Relaxed surfaces of FeB (P-6m2)

Miller indices refer to the conventional cell with roughly a = 2.7 Å, c = 2.7 Å. A slab's termination, or an adsorbate's site, needn't be the most stable one. Unless it was free, the lattice is the bulk crystal's, which may come from another functional.

A (11-21) slab (32 B and 32 Fe atoms), relaxed in RPBE with the first 28 atoms held:
64
Lattice="7.5533 0 0 -1.8196 7.3778 0 0 0 23.7051" pbc="T T F"
B 0.925 0.197 10.059
B 4.247 2.041 10.059
B 0.015 3.886 10.059
B 3.337 5.73 10.059
Fe 5.172 0.313 10.657
Fe 0.94 2.157 10.657
Fe 4.262 4.002 10.657
Fe 0.031 5.846 10.657
B 6.598 1.658 11.255
B 2.366 3.503 11.255
B 5.688 5.347 11.255
B 1.457 7.192 11.255
Fe 3.291 1.774 11.853
Fe 6.613 3.619 11.853
Fe 2.382 5.463 11.853
Fe 5.703 7.308 11.853
B 1.396 1.276 12.451
B 4.717 3.12 12.451
B 0.486 4.965 12.451
B 3.807 6.809 12.451
Fe 5.642 1.392 13.048
Fe 1.411 3.236 13.048
Fe 4.732 5.08 13.048
Fe 0.501 6.925 13.048
B 3.746 0.893 13.646
B -0.485 2.737 13.646
B 2.837 4.582 13.646
B -1.395 6.426 13.646
Fe 6.13 2.409 7.316
B 0.498 2.898 7.298
Fe 1.939 4.262 7.286
B 5.347 4.147 8.247
Fe 0.505 1.115 8.322
Fe 3.758 2.93 8.347
Fe -0.331 4.612 8.315
B 1.082 6.023 8.272
Fe 2.92 6.588 8.355
B 6.234 0.573 8.507
B 4.662 1.211 8.473
B 1.8 2.561 8.469
B 3.805 4.863 8.515
B -0.453 6.659 8.595
Fe 2.834 0.61 9.344
Fe 5.273 6.109 9.31
Fe 6.136 2.52 9.526
Fe 1.934 4.411 9.538
Fe 0.396 0.973 14.15
Fe 3.799 2.867 14.152
Fe -0.375 4.73 14.355
Fe 2.927 6.619 14.396
B 1.087 6.058 15.053
B 4.634 1.246 15.249
B 0.644 2.803 15.171
B 5.346 4.138 15.226
B 3.778 4.78 15.214
B -0.468 6.74 15.256
B 6.144 0.454 15.407
Fe 2.746 0.741 15.351
Fe 6.236 2.422 15.398
Fe 1.925 4.255 15.361
Fe 5.245 6.156 15.353
B 1.977 2.46 16.33
Fe 0.52 1.087 16.397
Fe 3.904 2.983 16.372

A (11-21) slab (32 B and 32 Fe atoms), relaxed in RPBE with the first 34 atoms held:
64
Lattice="7.5533 0 0 -1.8196 7.3778 0 0 0 23.7051" pbc="T T F"
B 0.498 2.898 6.048
Fe 1.939 4.262 6.036
Fe 6.13 2.409 6.066
B 5.347 4.147 6.997
B 1.082 6.023 7.022
Fe 0.505 1.115 7.072
Fe 3.758 2.93 7.097
Fe -0.331 4.612 7.065
Fe 2.92 6.588 7.105
B 4.662 1.211 7.223
B 1.8 2.561 7.219
B 6.234 0.573 7.257
B 3.805 4.863 7.265
B -0.453 6.659 7.345
Fe 2.834 0.61 8.094
Fe 5.273 6.109 8.06
Fe 6.136 2.52 8.276
Fe 1.934 4.411 8.288
B 0.925 0.197 8.809
B 4.247 2.041 8.809
B 0.015 3.886 8.809
B 3.337 5.73 8.809
Fe 5.172 0.313 9.407
Fe 0.94 2.157 9.407
Fe 4.262 4.002 9.407
Fe 0.031 5.846 9.407
B 6.598 1.658 10.005
B 2.366 3.503 10.005
B 5.688 5.347 10.005
B 1.457 7.192 10.005
Fe 3.291 1.774 10.603
Fe 6.613 3.619 10.603
Fe 2.382 5.463 10.603
Fe 5.703 7.308 10.603
B 4.751 3.115 11.144
B 1.406 1.271 11.161
B 0.47 4.969 11.234
B 3.774 6.823 11.246
Fe 5.663 1.393 11.807
Fe 1.413 3.241 11.802
Fe 4.716 5.088 11.808
Fe 0.533 6.925 11.832
B 3.767 0.895 12.371
B -0.443 2.734 12.385
B 2.795 4.609 12.395
B -1.373 6.334 12.354
Fe 0.412 0.943 12.874
Fe 3.809 2.878 12.872
Fe -0.357 4.718 13.121
Fe 2.934 6.626 13.162
B 1.102 6.052 13.836
B 0.678 2.767 13.906
B 3.785 4.773 13.938
B 4.647 1.256 13.979
B 5.352 4.129 13.958
B -0.457 6.737 13.974
Fe 2.758 0.742 14.088
Fe 6.259 2.418 14.133
Fe 1.934 4.241 14.125
Fe 5.257 6.147 14.095
B 6.158 0.452 14.157
Fe 0.529 1.066 15.13
B 1.995 2.439 15.089
Fe 3.919 2.971 15.099

A (11-21) slab with O added as an adsorbate (32 B, 32 Fe and 1 O atoms), relaxed in RPBE with the first 34 atoms held:
65
Lattice="7.5533 0 0 -1.8196 7.3778 0 0 0 23.7051" pbc="T T F"
Fe 0.52 1.087 6.058
B 1.977 2.46 6.125
Fe 3.904 2.983 6.083
B 6.144 0.454 7.048
Fe 2.746 0.741 7.104
Fe 6.236 2.422 7.058
Fe 1.925 4.255 7.095
Fe 5.245 6.156 7.102
B 4.634 1.246 7.207
B 5.346 4.138 7.229
B 3.778 4.78 7.241
B -0.468 6.74 7.199
B 0.644 2.803 7.284
B 1.087 6.058 7.403
Fe -0.375 4.73 8.1
Fe 2.927 6.619 8.059
Fe 0.396 0.973 8.305
Fe 3.799 2.867 8.303
B 3.746 0.893 8.809
B -0.485 2.737 8.809
B 2.837 4.582 8.809
B -1.395 6.426 8.809
Fe 5.642 1.392 9.407
Fe 1.411 3.236 9.407
Fe 4.732 5.08 9.407
Fe 0.501 6.925 9.407
B 1.396 1.276 10.005
B 4.717 3.12 10.005
B 0.486 4.965 10.005
B 3.807 6.809 10.005
Fe 3.291 1.774 10.603
Fe 6.613 3.619 10.603
Fe 2.382 5.463 10.603
Fe 5.703 7.308 10.603
B 6.636 1.654 11.147
B 2.39 3.492 11.162
B 5.672 5.358 11.243
B 1.418 7.2 11.252
Fe 5.172 0.317 11.793
Fe 0.968 2.143 11.828
Fe 4.282 3.992 11.798
Fe 0.023 5.84 11.829
B 0.076 3.875 12.342
B 3.419 5.755 12.342
B 0.892 0.215 12.441
B 4.195 2.048 12.368
Fe 6.146 2.528 12.887
Fe 1.97 4.419 12.885
Fe 2.825 0.595 13.126
Fe 5.298 6.087 13.149
B 6.26 0.575 13.712
B 4.684 1.213 13.913
B -0.455 6.654 13.903
B 1.765 2.626 13.994
B 3.834 4.866 13.98
Fe 3.77 2.924 14.096
Fe -0.292 4.576 14.126
B 1.099 6.039 14.145
Fe 2.95 6.591 14.068
Fe 0.503 1.127 14.196
B 5.378 4.107 14.176
Fe 6.056 2.317 15.134
Fe 1.985 4.384 15.117
B 0.707 2.913 15.453
O 0.017 2.006 16.202

A (11-21) slab with O added as an adsorbate (32 B, 32 Fe and 1 O atoms), relaxed in RPBE with the first 34 atoms held:
65
Lattice="7.5533 0 0 -1.8196 7.3778 0 0 0 23.7051" pbc="T T F"
Fe 0.52 1.087 6.058
B 1.977 2.46 6.125
Fe 3.904 2.983 6.083
B 6.144 0.454 7.048
Fe 2.746 0.741 7.104
Fe 6.236 2.422 7.058
Fe 1.925 4.255 7.095
Fe 5.245 6.156 7.102
B 4.634 1.246 7.207
B 5.346 4.138 7.229
B 3.778 4.78 7.241
B -0.468 6.74 7.199
B 0.644 2.803 7.284
B 1.087 6.058 7.403
Fe -0.375 4.73 8.1
Fe 2.927 6.619 8.059
Fe 0.396 0.973 8.305
Fe 3.799 2.867 8.303
B 3.746 0.893 8.809
B -0.485 2.737 8.809
B 2.837 4.582 8.809
B -1.395 6.426 8.809
Fe 5.642 1.392 9.407
Fe 1.411 3.236 9.407
Fe 4.732 5.08 9.407
Fe 0.501 6.925 9.407
B 1.396 1.276 10.005
B 4.717 3.12 10.005
B 0.486 4.965 10.005
B 3.807 6.809 10.005
Fe 3.291 1.774 10.603
Fe 6.613 3.619 10.603
Fe 2.382 5.463 10.603
Fe 5.703 7.308 10.603
B 6.636 1.653 11.149
B 2.392 3.497 11.159
B 5.666 5.36 11.248
B 1.433 7.199 11.242
Fe 5.181 0.318 11.801
Fe 0.97 2.15 11.816
Fe 4.281 3.991 11.808
Fe 0.023 5.838 11.826
B 0.061 3.87 12.343
B 3.429 5.766 12.337
B 0.898 0.212 12.408
B 4.196 2.037 12.376
Fe 6.131 2.508 12.896
Fe 1.961 4.428 12.884
Fe 2.821 0.594 13.102
Fe 5.291 6.103 13.167
B 6.243 0.587 13.897
B 4.653 1.203 13.939
B 1.704 2.67 13.925
B -0.457 6.667 13.876
B 3.805 4.855 13.951
B 1.09 6.009 14.03
Fe 3.723 2.923 14.088
Fe -0.299 4.562 14.118
Fe 2.926 6.577 14.077
Fe 0.519 1.139 14.171
B 5.356 4.112 14.171
Fe 6.095 2.382 15.107
Fe 2.017 4.416 15.206
B 0.518 2.793 15.496
O 1.209 3.407 16.498

A (11-21) slab (32 B and 32 Fe atoms), relaxed in RPBE with the first 34 atoms held:
64
Lattice="7.5533 0 0 -1.8196 7.3778 0 0 0 23.7051" pbc="T T F"
Fe 0.52 1.087 6.058
B 1.977 2.46 6.125
Fe 3.904 2.983 6.083
B 6.144 0.454 7.048
Fe 2.746 0.741 7.104
Fe 6.236 2.422 7.058
Fe 1.925 4.255 7.095
Fe 5.245 6.156 7.102
B 4.634 1.246 7.207
B 5.346 4.138 7.229
B 3.778 4.78 7.241
B -0.468 6.74 7.199
B 0.644 2.803 7.284
B 1.087 6.058 7.403
Fe -0.375 4.73 8.1
Fe 2.927 6.619 8.059
Fe 0.396 0.973 8.305
Fe 3.799 2.867 8.303
B 3.746 0.893 8.809
B -0.485 2.737 8.809
B 2.837 4.582 8.809
B -1.395 6.426 8.809
Fe 5.642 1.392 9.407
Fe 1.411 3.236 9.407
Fe 4.732 5.08 9.407
Fe 0.501 6.925 9.407
B 1.396 1.276 10.005
B 4.717 3.12 10.005
B 0.486 4.965 10.005
B 3.807 6.809 10.005
Fe 3.291 1.774 10.603
Fe 6.613 3.619 10.603
Fe 2.382 5.463 10.603
Fe 5.703 7.308 10.603
B 6.634 1.651 11.152
B 2.381 3.496 11.169
B 5.666 5.36 11.244
B 1.432 7.202 11.245
Fe 5.174 0.318 11.803
Fe 0.971 2.145 11.817
Fe 4.278 3.996 11.803
Fe 0.025 5.839 11.82
B 0.076 3.874 12.334
B 3.406 5.766 12.35
B 0.914 0.203 12.395
B 4.216 2.045 12.374
Fe 6.144 2.518 12.896
Fe 1.97 4.42 12.895
Fe 2.833 0.606 13.121
Fe 5.289 6.107 13.157
B 6.246 0.585 13.929
B 4.675 1.216 13.943
B 3.813 4.869 13.941
B -0.443 6.657 13.864
B 1.805 2.572 13.983
Fe 0.516 1.116 14.137
Fe 3.768 2.932 14.095
Fe -0.311 4.597 14.103
B 1.097 6.015 14.147
Fe 2.936 6.592 14.085
B 5.361 4.147 14.178
Fe 6.141 2.422 15.111
B 0.508 2.905 15.156
Fe 1.945 4.277 15.152
